Relaxed structures from a DFT study of these cases:
- an O vacancy with added H near the interface of amorphous HfO2 on amorphous InGaZn4O7
- an O vacancy near the interface of amorphous HfO2 on amorphous InGaZn4O7

They can include metastable forms and reference structures, such as a clean host or a free molecule. Learned potentials proposed many of the starting structures, and made any amorphous part.

A periodic cell (Ga11HHf40In11O156Zn44, charge +3), relaxed in r2SCAN:
263
Lattice="11 0 0 0 11 0 0 0 26.5684" pbc="T T T"
O 4.372 8.56 0.151
O 10.938 7.135 0.59
O 2.93 6.486 0.672
In 1.555 2.534 0.796
O 9.716 9.515 0.919
O 6.734 8.97 0.972
Zn 7.343 7.132 1.147
Zn 0.162 10.811 1.074
O 6.174 5.573 1.273
Zn 5.896 1.771 1.455
O 1.39 4.467 1.464
Zn 2.846 8.358 1.503
O 1.841 9.949 1.502
In 7.983 10.504 1.63
O 5.151 10.967 1.561
O 10.901 1.609 1.963
Zn 4.441 6.025 1.98
Zn 3.305 0.034 2.182
Zn 10.183 7.966 2.227
O 7.816 1.454 2.298
O 2.667 1.864 2.424
O 5.422 3.278 2.523
O 8.939 4.146 2.6
Zn 6.965 4.378 2.65
Zn 5.529 9.146 2.612
Ga 9.33 2.378 2.717
O 8.44 7.263 2.779
O 4.232 7.794 2.882
Zn 1.504 5.175 3.224
O 3.484 5.406 3.594
O 0.148 6.513 3.636
O 7.072 9.964 3.603
Zn 1.007 1.851 3.675
In 3.771 3.219 3.707
O 10.278 9.175 3.932
O 4.028 10.562 4.015
In 9.088 5.707 4.09
Zn 5.821 0.263 4.379
O 1.756 3.514 4.41
O 9.99 1.888 4.454
O 2.207 8.368 4.55
Zn 8.24 8.708 4.485
O 7.143 4.883 4.567
Ga 3.612 7.029 4.613
Zn 10.171 10.961 4.696
Ga 0.434 7.952 4.771
O 5.068 2.066 4.987
O 1.308 0.311 5.055
Ga 2.757 10.031 5.165
Zn 6.422 3.361 5.415
O 8.323 7.195 5.658
O 5.073 7.381 5.685
O 10.091 4.957 5.839
Zn 1.08 4.67 5.88
Zn 6.574 6.155 6.028
Zn 9.593 3.059 6.054
O 8.923 10.425 6.087
O 2.405 6.108 6.161
O 6.035 10.845 6.377
Ga 1.231 1.335 6.617
O 0.139 7.946 6.583
Zn 4.703 1.308 6.725
O 7.805 2.427 6.692
Zn 5.385 8.985 6.709
O 5.427 4.518 6.796
Ga 7.707 0.519 6.93
O 0.475 2.965 6.877
O 3.293 9.486 6.888
Zn 3.779 5.317 7.301
In 9.519 6.559 7.303
Zn 10.19 9.567 7.325
O 2.896 1.128 7.399
Zn 2.033 7.693 7.506
O 0.225 0.222 7.704
O 7.699 5.523 7.939
In 6.65 3.668 8.346
O 6.38 8.357 8.309
O 5.3 2.041 8.432
Ga 2.686 10.452 8.48
Zn 0.675 3.883 8.642
O 7.768 0.296 8.747
O 2.651 4.125 8.704
O 10.805 5.618 8.714
O 3.57 6.912 8.674
O 9.41 8.401 8.725
O 1.562 9.033 8.933
Zn 3.365 2.356 9.118
Ga 0.299 0.918 9.416
Zn 4.654 8.362 9.412
In 6.77 6.512 9.52
Zn 5.752 0.619 9.629
O 4.24 10.255 9.614
O 10.699 2.593 9.725
In 7.709 9.387 9.778
O 2.092 0.771 9.853
O 5.401 4.929 9.938
In 3.325 5.501 10.2
In 10.929 8.911 10.241
Zn 8.291 1.363 10.414
O 7.388 3.126 10.369
Ga 10.34 5.916 10.438
O 10.218 10.888 10.423
O 8.477 6.143 10.783
O 6.115 8.076 10.821
O 4.163 2.084 10.935
O 6.901 0.023 11.087
O 0.531 7.136 11.159
Zn 5.581 3.406 11.263
In 3.413 0.001 11.516
Zn 8.409 4.3 11.542
O 8.983 8.933 11.466
Zn 10.782 2.622 11.662
O 10.412 4.533 11.67
O 2.33 4.549 11.826
O 3.791 6.994 11.787
O 1.739 9.765 12.071
Zn 2.078 7.885 12.2
O 9.116 1.6 12.284
Zn 2.771 2.701 12.27
Zn 9.515 10.643 12.261
Zn 8.361 7.395 12.392
Ga 5.222 7.978 12.524
O 4.769 9.794 12.796
O 1.056 1.908 12.887
O 5 4.129 13.047
Zn 0.63 5.349 12.987
Zn 6.491 10.837 12.95
Zn 3.528 5.455 13.135
O 6.681 7.087 13.317
O 3.679 1.175 13.379
O 8.138 4.136 13.479
O 9.749 6.677 13.624
O 6.58 1.693 13.769
Ga 8.324 2.304 13.836
O 1.941 6.635 13.769
Zn 1.228 10.562 13.757
O 10.255 9.989 13.942
Zn 6.394 5.069 14.053
O 7.302 9.699 14.322
Zn 10.601 8.124 14.424
O 10.963 4.237 14.548
Hf 4.85 2.446 14.611
O 4.579 7.619 14.581
Zn 4.065 10.564 14.576
O 2.808 3.304 14.736
Hf 0.769 2.373 14.862
Hf 9.261 5.257 15.033
O 2.545 9.524 15.037
O 9.603 1.671 15.104
H 2.799 4.047 15.375
Hf 6.593 7.892 15.358
O 1.14 0.533 15.468
O 7.398 6.035 15.511
Hf 2.746 7.447 15.504
Hf 8.871 10.384 15.46
O 5.602 3.92 15.717
O 4.777 0.911 15.95
O 0.711 8.078 16.001
O 8.633 8.366 16.044
O 8.348 3.862 16.184
O 2.39 5.69 16.429
O 7.661 0.686 16.485
O 10.229 6.016 16.646
O 1.074 3.002 16.79
O 5.962 9.374 16.8
O 10.313 10.002 16.847
Hf 1.436 10.044 16.871
O 5.588 6.808 16.96
Hf 8.767 2.283 17.251
Hf 6.488 4.893 17.311
O 3.014 8.464 17.333
Hf 0.872 4.946 17.382
Hf 10.128 7.966 17.462
Hf 5.889 0.343 17.57
Hf 4.826 8.258 18.07
O 1.886 0.517 18.153
O 7.279 2.998 18.342
O 10.194 3.669 18.292
O 10.083 1.092 18.355
O 4.949 4.578 18.532
Hf 0.832 2.086 18.647
O 7.833 6.028 18.602
O 0.635 8.916 18.633
O 4.748 10.155 18.836
O 8.86 8.679 18.95
O 7.404 0.338 18.994
O 0.208 6.193 18.995
O 5.093 1.677 19.139
O 1.93 4.06 19.118
Hf 9.314 5.058 19.495
Hf 9.207 10.663 19.621
O 5.655 7.583 19.815
Hf 4.129 3.467 19.906
Hf 7.056 2.05 20.315
Hf 7.652 7.796 20.347
Hf 4.297 0.147 20.494
Hf 1.175 8.857 20.512
O 0.376 2.023 20.608
O 8.421 3.666 20.605
Hf 1.507 5.54 20.605
O 2.679 7.353 20.654
O 2.399 10.385 20.746
O 8.828 1.162 20.895
O 3.136 1.808 20.894
O 10.752 10.274 21.019
O 5.748 3.445 21.111
O 10.679 4.665 21.096
O 8.839 6.446 21.07
O 3.268 4.702 21.347
O 8.205 9.604 21.268
O 6.025 0.633 21.451
Hf 4.642 7.415 21.658
O 0.193 7.503 21.747
Hf 9.802 2.728 21.79
O 4.69 9.496 21.76
Hf 1.518 0.889 21.885
O 6.66 8.017 22.228
O 5.636 5.864 22.5
O 1.342 5.617 22.66
Hf 10.002 5.937 22.743
Hf 6.47 10.087 22.715
O 7.749 2.523 22.779
O 1.464 2.894 22.877
Hf 9.861 9.939 22.934
Hf 6.422 4.082 22.996
O 1.24 9.509 22.99
O 10.714 1.047 23.056
Hf 2.757 4.272 23.369
O 3.593 7.451 23.392
O 10.118 3.911 23.453
O 8.112 5.472 23.504
Hf 1.567 7.527 23.478
O 2.567 0.688 23.641
O 4.587 3.363 23.647
O 9.042 8.11 23.629
O 8.209 10.848 23.608
Hf 7.058 7.124 24.124
O 5.684 0.563 24.238
O 6.064 8.931 24.526
Hf 0.318 2.433 24.615
O 10.956 6.697 24.574
Hf 7.65 1.476 24.732
Hf 4.066 1.727 24.878
O 2.478 5.662 24.888
O 10.648 9.813 24.879
Hf 1.781 10.354 24.966
O 7.122 3.558 25.063
Zn 9.023 4.077 25.161
O 5.585 6.075 25.175
O 9.434 2.012 25.3
O 2.347 2.961 25.295
O 2.071 8.372 25.289
Hf 3.904 7.131 25.481
Hf 9.871 8.141 25.71
O 3.598 10.959 25.835
O 10.942 4.078 25.877
O 8.149 7.159 25.896
O 0.89 0.916 26.029
Hf 5.52 10.128 26.164
Zn 5.84 4.357 26.328
O 7.214 0.368 26.366
O 5.011 2.552 26.399
Hf 1.093 5.674 26.458

A periodic cell (Ga11HHf40In11O156Zn44, charge +3), relaxed in r2SCAN:
263
Lattice="11 0 0 0 11 0 0 0 26.5684" pbc="T T T"
O 4.361 8.575 0.127
O 2.906 6.469 0.648
O 10.895 7.122 0.576
In 1.55 2.513 0.809
O 6.734 8.976 0.942
O 9.699 9.517 0.884
Zn 7.312 7.124 1.149
Zn 0.16 10.795 1.065
O 6.154 5.558 1.3
Zn 5.885 1.786 1.439
O 1.312 4.455 1.464
Zn 2.834 8.361 1.461
O 1.833 9.952 1.548
O 5.152 10.973 1.549
In 7.968 10.52 1.593
O 10.899 1.592 1.982
Zn 4.409 6.027 1.956
Zn 3.312 0.035 2.192
Zn 10.172 7.966 2.205
O 7.817 1.456 2.29
O 2.662 1.862 2.45
O 5.44 3.244 2.59
O 8.934 4.142 2.623
Zn 5.522 9.155 2.572
Ga 9.331 2.374 2.72
Zn 6.96 4.376 2.661
O 8.428 7.263 2.786
O 4.222 7.802 2.864
Zn 1.487 5.167 3.213
O 3.466 5.413 3.594
O 0.143 6.517 3.643
O 7.063 9.965 3.594
Zn 1.006 1.843 3.691
In 3.762 3.219 3.724
O 10.271 9.177 3.925
O 4.034 10.564 4.032
In 9.093 5.7 4.095
Zn 5.825 0.27 4.383
O 1.748 3.514 4.426
Zn 8.218 8.665 4.422
O 9.987 1.89 4.467
O 7.145 4.881 4.589
Ga 3.626 7.04 4.591
O 2.214 8.363 4.594
Zn 10.156 10.96 4.683
Ga 0.431 7.961 4.766
O 5.054 2.068 5.029
O 1.311 0.31 5.089
Ga 2.766 10.035 5.186
Zn 6.402 3.368 5.424
O 8.322 7.196 5.663
O 5.079 7.387 5.677
O 10.101 4.955 5.848
Zn 1.091 4.669 5.897
Zn 6.573 6.158 6.029
Zn 9.604 3.06 6.062
O 8.947 10.459 6.115
O 2.414 6.089 6.218
O 6.05 10.858 6.395
Ga 1.234 1.335 6.647
O 0.141 7.949 6.585
O 7.81 2.435 6.721
Zn 5.419 8.995 6.675
Zn 4.706 1.309 6.76
O 5.44 4.529 6.848
Ga 7.721 0.529 6.949
O 0.484 2.969 6.918
O 3.321 9.5 6.913
In 9.535 6.555 7.297
Zn 10.206 9.574 7.315
O 2.902 1.141 7.439
Zn 3.782 5.307 7.369
Zn 2.044 7.679 7.509
O 0.256 0.212 7.752
O 7.74 5.498 7.966
O 6.406 8.342 8.289
In 6.693 3.644 8.356
O 5.3 2.048 8.48
Ga 2.694 10.455 8.505
Zn 0.673 3.891 8.686
O 10.78 5.616 8.749
O 3.578 6.89 8.726
O 9.411 8.403 8.718
O 7.755 0.297 8.775
O 2.65 4.14 8.837
O 1.589 9.015 8.943
Zn 3.368 2.355 9.163
Zn 4.67 8.365 9.324
Ga 0.323 0.918 9.462
In 6.808 6.481 9.524
Zn 5.784 0.585 9.61
O 4.262 10.244 9.647
O 10.725 2.588 9.785
In 7.729 9.379 9.773
O 2.118 0.763 9.891
O 5.425 4.935 10.011
In 10.926 8.903 10.207
In 3.361 5.524 10.31
O 7.442 3.116 10.389
O 10.218 10.872 10.439
Zn 8.297 1.335 10.484
Ga 10.328 5.922 10.476
O 6.134 8.063 10.773
O 8.464 6.131 10.871
O 4.156 2.108 11.002
O 6.878 -0.001 11.121
O 0.498 7.166 11.172
Zn 5.645 3.368 11.265
O 8.963 8.905 11.478
Zn 8.46 4.269 11.612
In 3.466 10.991 11.559
Zn 10.777 2.603 11.728
O 10.469 4.542 11.706
O 3.767 7.004 11.895
O 2.414 4.622 12.036
O 1.802 9.806 12.105
Zn 2.059 7.908 12.214
O 9.141 1.558 12.347
Zn 2.768 2.706 12.275
Zn 9.549 10.596 12.287
Ga 5.254 8.002 12.391
Zn 8.357 7.406 12.484
O 1.105 1.948 12.924
O 4.8 9.718 12.941
Zn 6.534 10.8 13.003
O 5.212 4.061 13.097
Zn 0.657 5.292 13.065
Zn 3.665 5.342 13.339
O 3.73 1.123 13.432
O 6.57 7.184 13.421
O 8.218 4.108 13.537
O 6.633 1.641 13.835
O 1.462 6.93 13.83
Zn 1.26 10.612 13.775
Ga 8.372 2.292 13.923
Zn 6.567 5.178 13.903
O 9.481 6.655 13.896
O 10.348 9.908 13.917
Zn 10.741 8.018 14.254
O 7.452 9.654 14.285
Hf 4.882 2.433 14.539
O 10.951 4.22 14.625
O 4.16 6.707 14.639
Zn 4.068 10.566 14.728
O 2.921 3.399 14.775
Hf 1.026 2.519 14.926
O 2.558 9.472 15.098
O 9.565 1.603 15.213
Hf 9.303 5.209 15.332
H 4.659 6.394 15.429
Hf 8.986 10.439 15.441
O 1.197 0.594 15.451
Hf 6.837 7.974 15.467
O 7.316 5.935 15.555
Hf 2.395 7.45 15.63
O 5.161 3.914 15.947
O 4.737 1.001 16.021
O 0.526 7.937 16.101
O 8.146 3.744 16.194
O 8.572 8.417 16.216
O 7.606 0.571 16.464
O 5.749 9.367 16.614
O 2.595 5.825 16.744
O 1.519 2.975 16.836
O 10.349 10.014 16.794
Hf 3.232 4.07 16.923
O 5.547 6.807 16.907
Hf 1.404 10.17 16.955
O 9.742 6.002 17.111
Hf 8.68 2.159 17.344
Hf 6.534 4.82 17.342
O 2.9 8.534 17.406
Hf 5.884 0.352 17.584
Hf 10.159 7.94 17.619
Hf 4.736 8.236 18.035
O 1.892 0.623 18.148
O 10.139 3.508 18.169
O 7.139 2.997 18.332
O 10.102 1.013 18.352
O 4.699 4.398 18.386
Hf 0.767 2.221 18.604
O 7.614 5.885 18.75
O 0.538 9.138 18.69
O 7.492 0.499 18.937
O 8.741 8.687 18.95
O 4.933 10.075 18.873
O 5.036 1.624 19.146
O 2.192 3.898 19.132
Hf 9.462 5.126 19.232
O 0.13 6.574 19.232
Hf 9.238 10.64 19.654
O 5.55 7.513 19.779
Hf 4.107 3.35 20.066
Hf 7.59 7.707 20.326
Hf 7.124 2.088 20.369
O 8.553 3.644 20.437
Hf 1.544 5.516 20.362
Hf 4.327 0.083 20.508
Hf 1.131 8.846 20.527
O 0.5 2.028 20.593
O 2.607 7.382 20.62
O 2.397 10.376 20.629
O 8.872 1.139 20.925
O 10.768 4.642 20.893
O 8.869 6.41 20.995
O 10.791 10.352 21.042
O 3.259 1.761 21.083
O 5.803 3.51 21.099
O 3.341 4.83 21.32
O 8.221 9.556 21.271
O 6.074 0.595 21.426
Hf 9.882 2.755 21.682
Hf 4.593 7.395 21.658
O 4.671 9.477 21.776
Hf 1.536 0.817 21.902
O 10.928 7.894 22.047
O 6.625 7.997 22.173
O 1.275 5.797 22.455
O 5.633 5.894 22.558
Hf 10.011 5.945 22.632
O 7.729 2.562 22.683
Hf 6.512 10.058 22.696
O 1.504 3.014 22.884
Hf 9.867 9.864 22.892
O 10.765 1.069 23.041
Hf 6.418 4.107 23.018
O 1.466 9.651 22.967
O 10.142 3.946 23.326
Hf 2.739 4.435 23.27
O 3.517 7.404 23.365
O 8.125 5.484 23.489
Hf 1.473 7.625 23.508
O 4.526 3.441 23.635
O 8.222 10.86 23.566
O 2.526 0.836 23.703
O 8.844 8.187 23.734
Hf 7.023 7.12 24.119
O 5.667 0.6 24.226
O 10.873 6.703 24.544
O 6.019 8.931 24.496
Hf 0.345 2.453 24.579
Hf 7.657 1.477 24.668
O 2.362 5.708 24.837
O 10.707 9.691 24.781
Hf 4.05 1.812 24.87
O 7.091 3.554 25.012
Zn 9.009 4.127 25.039
Hf 1.806 10.406 24.964
O 9.428 2.061 25.209
O 5.53 6.076 25.2
O 2.073 8.41 25.302
O 2.312 2.969 25.408
Hf 3.853 7.143 25.464
Hf 9.79 8.116 25.694
O 3.602 0.006 25.834
O 10.882 4.109 25.809
O 8.104 7.059 25.916
O 0.828 0.894 26.021
Hf 5.505 10.155 26.122
O 7.215 0.384 26.327
Zn 5.832 4.385 26.309
O 4.997 2.6 26.422
Hf 1.03 5.65 26.441

A periodic cell (Ga11HHf40In11O156Zn44, charge +3), relaxed in r2SCAN:
263
Lattice="11 0 0 0 11 0 0 0 26.5684" pbc="T T T"
O 4.356 8.571 0.132
O 2.905 6.465 0.646
O 10.896 7.119 0.578
In 1.545 2.515 0.803
O 9.695 9.514 0.89
O 6.728 8.975 0.951
Zn 0.152 10.797 1.066
Zn 7.309 7.125 1.158
O 6.152 5.557 1.296
Zn 5.885 1.787 1.441
O 1.305 4.455 1.461
Zn 2.831 8.358 1.466
O 1.831 9.952 1.534
O 5.15 10.976 1.548
In 7.966 10.517 1.602
O 10.894 1.595 1.979
Zn 4.41 6.028 1.957
Zn 3.307 0.039 2.184
Zn 10.172 7.967 2.208
O 7.814 1.459 2.289
O 2.659 1.866 2.443
O 5.434 3.25 2.58
O 8.93 4.147 2.625
Zn 5.516 9.159 2.585
Ga 9.327 2.38 2.72
Zn 6.956 4.38 2.663
O 8.427 7.271 2.79
O 4.217 7.803 2.865
Zn 1.486 5.173 3.207
O 3.463 5.417 3.593
O 0.144 6.527 3.64
O 7.059 9.972 3.597
Zn 1.004 1.852 3.684
In 3.76 3.223 3.72
O 10.272 9.187 3.923
O 4.035 10.571 4.023
In 9.089 5.709 4.096
Zn 5.823 0.281 4.384
O 1.746 3.522 4.421
Zn 8.221 8.681 4.431
O 9.987 1.901 4.466
O 7.139 4.894 4.588
Ga 3.622 7.043 4.597
O 2.215 8.375 4.589
Zn 10.161 10.97 4.68
Ga 0.433 7.971 4.764
O 5.056 2.081 5.026
O 1.314 0.321 5.081
Ga 2.769 10.046 5.18
Zn 6.402 3.382 5.432
O 8.322 7.207 5.663
O 5.078 7.399 5.676
O 10.102 4.969 5.846
Zn 1.094 4.685 5.89
Zn 6.573 6.172 6.031
Zn 9.607 3.074 6.062
O 8.941 10.467 6.103
O 2.42 6.104 6.21
O 6.049 10.874 6.393
Ga 1.239 1.352 6.637
O 0.144 7.963 6.582
O 7.812 2.452 6.719
Zn 5.413 9.007 6.682
Zn 4.711 1.328 6.761
Ga 7.722 0.545 6.941
O 0.492 2.987 6.912
O 5.439 4.544 6.851
O 3.325 9.517 6.907
In 9.536 6.572 7.297
Zn 10.208 9.592 7.306
O 2.905 1.16 7.429
Zn 3.787 5.334 7.374
Zn 2.048 7.699 7.509
O 0.243 0.241 7.737
O 7.737 5.52 7.965
O 6.4 8.362 8.292
In 6.694 3.667 8.364
O 5.301 2.069 8.481
Ga 2.705 10.478 8.498
Zn 0.678 3.911 8.675
O 10.789 5.634 8.74
O 3.577 6.911 8.723
O 9.408 8.426 8.707
O 7.762 0.319 8.766
O 2.65 4.164 8.848
O 1.588 9.048 8.93
Zn 3.372 2.38 9.167
Ga 0.326 0.945 9.446
Zn 4.67 8.381 9.35
In 6.813 6.509 9.527
Zn 5.794 0.609 9.609
O 4.267 10.27 9.646
O 10.722 2.614 9.776
In 7.729 9.403 9.768
O 2.121 0.791 9.876
O 5.432 4.961 10.014
In 10.924 8.93 10.192
In 3.366 5.546 10.316
O 7.45 3.141 10.397
O 10.223 10.905 10.43
Zn 8.319 1.362 10.469
Ga 10.351 5.939 10.471
O 6.147 8.094 10.781
O 8.486 6.149 10.854
O 4.156 2.147 11.006
O 6.899 0.03 11.111
O 0.515 7.195 11.145
Zn 5.651 3.402 11.278
In 3.46 0.033 11.548
O 8.983 8.937 11.463
Zn 8.47 4.303 11.618
Zn 10.8 2.63 11.716
O 10.49 4.57 11.714
O 3.775 7.072 11.836
O 2.475 4.688 12.101
O 1.804 9.839 12.097
Zn 2.057 7.938 12.195
O 9.163 1.586 12.342
Zn 2.804 2.772 12.32
Zn 9.575 10.621 12.282
Ga 5.261 8.026 12.414
Zn 8.391 7.425 12.451
O 1.124 1.996 12.921
O 4.82 9.753 12.934
Zn 6.541 10.829 12.984
O 5.203 4.085 13.11
Zn 0.703 5.287 13.076
O 3.737 1.14 13.418
Zn 3.746 5.514 13.362
O 6.624 7.199 13.375
O 8.206 4.143 13.544
O 6.651 1.652 13.833
O 1.461 6.957 13.812
Zn 1.273 10.616 13.777
Ga 8.377 2.321 13.895
Zn 6.532 5.215 13.941
O 9.476 6.696 13.903
O 10.354 9.921 13.917
Zn 10.771 8.028 14.286
O 7.455 9.672 14.277
Hf 4.889 2.435 14.536
O 10.942 4.236 14.631
O 4.252 6.875 14.644
Zn 4.079 10.582 14.7
O 2.923 3.344 14.81
Hf 1.019 2.524 14.929
O 2.567 9.51 15.094
O 9.553 1.631 15.213
Hf 9.296 5.247 15.311
O 1.166 0.599 15.448
Hf 6.87 8.011 15.394
Hf 9.009 10.428 15.45
O 7.287 5.973 15.59
Hf 2.509 7.445 15.553
O 5.162 3.894 15.942
O 4.793 0.968 16.002
H 4.901 6.505 16.087
O 0.588 7.992 16.102
O 8.144 3.774 16.188
O 8.607 8.419 16.179
O 7.654 0.533 16.522
O 2.561 5.8 16.676
O 5.827 9.281 16.672
O 1.5 2.97 16.847
O 10.351 10.032 16.828
Hf 3.213 4.059 16.906
Hf 1.417 10.143 16.928
O 5.39 6.647 16.957
O 9.753 6.009 17.101
Hf 8.748 2.17 17.26
Hf 6.542 4.701 17.35
O 2.936 8.516 17.378
Hf 5.91 0.386 17.625
Hf 10.212 7.928 17.6
O 1.873 0.608 18.144
O 10.151 3.514 18.135
Hf 4.734 8.275 18.069
O 7.108 2.812 18.246
O 10.067 1.025 18.378
O 4.692 4.315 18.383
Hf 0.767 2.201 18.613
O 7.593 5.786 18.709
O 0.588 9.112 18.683
O 4.822 10.116 18.835
O 7.416 0.316 19.042
O 8.786 8.632 18.96
O 5.048 1.608 19.193
O 2.177 3.886 19.152
Hf 9.467 5.115 19.211
O 0.142 6.556 19.229
Hf 9.232 10.608 19.645
O 5.582 7.524 19.773
Hf 4.099 3.336 20.083
Hf 7.113 2.026 20.361
O 8.55 3.586 20.363
Hf 1.538 5.498 20.367
Hf 7.608 7.719 20.357
Hf 4.313 0.076 20.532
Hf 1.132 8.829 20.529
O 0.483 2.013 20.6
O 2.618 7.367 20.615
O 2.39 10.361 20.65
O 8.861 1.099 20.931
O 10.75 4.63 20.891
O 8.849 6.371 20.985
O 10.789 10.329 21.041
O 3.242 1.747 21.089
O 5.818 3.487 21.088
O 3.348 4.826 21.329
O 8.235 9.524 21.289
O 6.051 0.59 21.475
Hf 9.849 2.737 21.671
Hf 4.59 7.369 21.659
O 4.676 9.452 21.767
Hf 1.517 0.805 21.906
O 10.925 7.864 22.042
O 6.622 7.98 22.192
O 1.273 5.775 22.458
O 5.633 5.871 22.55
Hf 10.011 5.924 22.624
O 7.75 2.56 22.671
Hf 6.503 10.041 22.72
O 1.507 2.998 22.884
Hf 9.868 9.855 22.898
O 10.754 1.053 23.046
Hf 6.417 4.088 23.007
O 1.439 9.633 22.978
O 10.14 3.929 23.318
Hf 2.739 4.417 23.278
O 3.52 7.399 23.362
O 8.126 5.473 23.491
Hf 1.471 7.606 23.509
O 4.527 3.418 23.624
O 8.217 10.852 23.568
O 2.523 0.813 23.702
O 8.84 8.184 23.746
Hf 7.026 7.105 24.132
O 5.664 0.58 24.241
O 10.87 6.694 24.545
O 6.011 8.915 24.509
Hf 0.339 2.447 24.573
Hf 7.658 1.466 24.676
O 2.363 5.706 24.834
O 10.696 9.693 24.797
Hf 4.044 1.798 24.871
O 7.085 3.54 25.003
Zn 9.006 4.119 25.032
Hf 1.797 10.394 24.972
O 9.425 2.057 25.214
O 5.525 6.065 25.199
O 2.069 8.398 25.301
O 2.313 2.967 25.397
Hf 3.853 7.142 25.466
Hf 9.787 8.111 25.7
O 3.595 -0.001 25.84
O 10.883 4.105 25.803
O 8.102 7.051 25.925
O 0.825 0.896 26.021
Hf 5.502 10.152 26.132
O 7.22 0.375 26.331
Zn 5.831 4.376 26.307
O 4.996 2.592 26.417
Hf 1.027 5.649 26.437
